Relaxed surfaces of Zr4CuP (P4/mcc)

Miller indices refer to the conventional cell with roughly a = 6.5 Å, c = 5.4 Å. A slab's termination, or an adsorbate's site, needn't be the most stable one. Unless it was free, the lattice is the bulk crystal's, which may come from another functional.

A (001) slab with Zr4 beyond the crystal's formula (Cu4P4Zr20), relaxed in r2SCAN:
28
Lattice="6.4989 0 0 0 6.4989 0 0 0 25.7102" pbc="T T F"
Zr 4.245 1 7.626
Zr 1 2.254 7.626
Zr 5.498 4.245 7.626
Zr 2.254 5.498 7.626
P 3.249 3.249 8.622
Cu 0 0 8.805
Zr 2.242 1.078 10.135
Zr 5.421 2.242 10.135
Zr 1.078 4.257 10.135
Zr 4.257 5.421 10.135
Cu 0 0 11.499
P 3.249 3.249 11.503
Zr 4.242 1.023 12.855
Zr 1.023 2.257 12.855
Zr 5.476 4.242 12.855
Zr 2.257 5.476 12.855
Cu 0 0 14.211
P 3.249 3.249 14.207
Zr 2.242 1.078 15.575
Zr 5.421 2.242 15.575
Zr 1.078 4.257 15.575
Zr 4.257 5.421 15.575
Cu 0 0 16.905
P 3.249 3.249 17.088
Zr 4.245 1 18.084
Zr 1 2.254 18.084
Zr 5.498 4.245 18.084
Zr 2.254 5.498 18.084

A (001) slab with Cu2Zr8 beyond the crystal's formula (Cu8P6Zr32), relaxed in r2SCAN:
46
Lattice="9.1909 0 0 0 9.1909 0 0 0 25.7102" pbc="T T F"
Cu 0 0 7.516
Zr 6.931 0.833 8.948
Zr 0.833 2.26 8.948
Zr 3.715 2.279 8.936
Zr 6.912 3.715 8.936
Zr 2.279 5.476 8.936
Zr 5.476 6.912 8.936
Zr 8.357 6.931 8.948
Zr 2.26 8.357 8.948
P 4.595 0 9.945
P 0 4.595 9.945
Cu 4.595 4.595 10.087
Cu 0 0 10.229
Zr 5.427 2.259 11.429
Zr 2.259 3.764 11.429
Zr 6.932 5.427 11.429
Zr 3.764 6.932 11.429
Zr 2.361 0.848 11.467
Zr 8.343 2.361 11.467
Zr 0.848 6.83 11.467
Zr 6.83 8.343 11.467
Cu 0 0 12.855
P 4.595 0 12.855
P 0 4.595 12.855
Cu 4.595 4.595 12.855
Zr 6.83 0.848 14.243
Zr 0.848 2.361 14.243
Zr 8.343 6.83 14.243
Zr 2.361 8.343 14.243
Zr 3.764 2.259 14.281
Zr 6.932 3.764 14.281
Zr 2.259 5.427 14.281
Zr 5.427 6.932 14.281
Cu 0 0 15.481
Cu 4.595 4.595 15.623
P 4.595 0 15.765
P 0 4.595 15.765
Zr 2.26 0.833 16.762
Zr 5.476 2.279 16.774
Zr 8.357 2.26 16.762
Zr 2.279 3.715 16.774
Zr 6.912 5.476 16.774
Zr 0.833 6.931 16.762
Zr 3.715 6.912 16.774
Zr 6.931 8.357 16.762
Cu 0 0 18.194

A (001) slab with Cu2Zr4 beyond the crystal's formula (Cu6P4Zr20), relaxed in r2SCAN:
30
Lattice="6.4989 0 0 0 6.4989 0 0 0 28.3878" pbc="T T F"
Cu 0 0 7.467
Zr 4.323 1.01 8.916
Zr 1.01 2.175 8.916
Zr 5.489 4.323 8.916
Zr 2.175 5.489 8.916
P 3.249 3.249 9.925
Cu 0 0 10.249
Zr 2.268 1.069 11.483
Zr 5.43 2.268 11.483
Zr 1.069 4.231 11.483
Zr 4.231 5.43 11.483
P 3.249 3.249 12.842
Cu 0 0 12.872
Zr 4.244 1.034 14.194
Zr 1.034 2.255 14.194
Zr 5.465 4.244 14.194
Zr 2.255 5.465 14.194
Cu 0 0 15.516
P 3.249 3.249 15.546
Zr 2.268 1.069 16.905
Zr 5.43 2.268 16.905
Zr 1.069 4.231 16.905
Zr 4.231 5.43 16.905
Cu 0 0 18.139
P 3.249 3.249 18.463
Zr 4.323 1.01 19.471
Zr 1.01 2.175 19.471
Zr 5.489 4.323 19.471
Zr 2.175 5.489 19.471
Cu 0 0 20.921

A (001) slab with Cu2Zr16 beyond the crystal's formula (Cu8P6Zr40), relaxed in r2SCAN:
54
Lattice="9.1909 0 0 0 9.1909 0 0 0 25.7102" pbc="T T F"
Zr 8.319 2.312 7.639
Zr 2.284 3.724 7.639
Zr 6.907 5.467 7.639
Zr 0.872 6.879 7.639
Zr 2.282 0.919 7.693
Zr 5.514 2.313 7.693
Zr 3.676 6.877 7.693
Zr 6.909 8.272 7.693
P 0 4.595 8.653
Cu 0 0 8.828
Cu 4.595 4.595 8.828
Zr 6.856 0.783 10.119
Zr 3.812 2.26 10.119
Zr 0.853 2.355 10.141
Zr 6.95 3.743 10.141
Zr 2.241 5.448 10.141
Zr 8.338 6.836 10.141
Zr 5.379 6.93 10.119
Zr 2.335 8.408 10.119
P 4.595 0 11.403
Cu 0 0 11.519
P 0 4.595 11.516
Cu 4.595 4.595 11.519
Zr 2.345 0.885 12.855
Zr 5.48 2.25 12.855
Zr 8.346 2.306 12.855
Zr 2.29 3.751 12.855
Zr 6.901 5.44 12.855
Zr 0.844 6.885 12.855
Zr 3.711 6.941 12.855
Zr 6.846 8.306 12.855
Cu 0 0 14.192
P 0 4.595 14.195
Cu 4.595 4.595 14.192
P 4.595 0 14.308
Zr 6.856 0.783 15.591
Zr 3.812 2.26 15.591
Zr 0.853 2.355 15.569
Zr 6.95 3.743 15.569
Zr 2.241 5.448 15.569
Zr 8.338 6.836 15.569
Zr 5.379 6.93 15.591
Zr 2.335 8.408 15.591
Cu 0 0 16.882
Cu 4.595 4.595 16.882
P 0 4.595 17.057
Zr 2.282 0.919 18.018
Zr 5.514 2.313 18.018
Zr 3.676 6.877 18.018
Zr 6.909 8.272 18.018
Zr 8.319 2.312 18.071
Zr 2.284 3.724 18.071
Zr 6.907 5.467 18.071
Zr 0.872 6.879 18.071
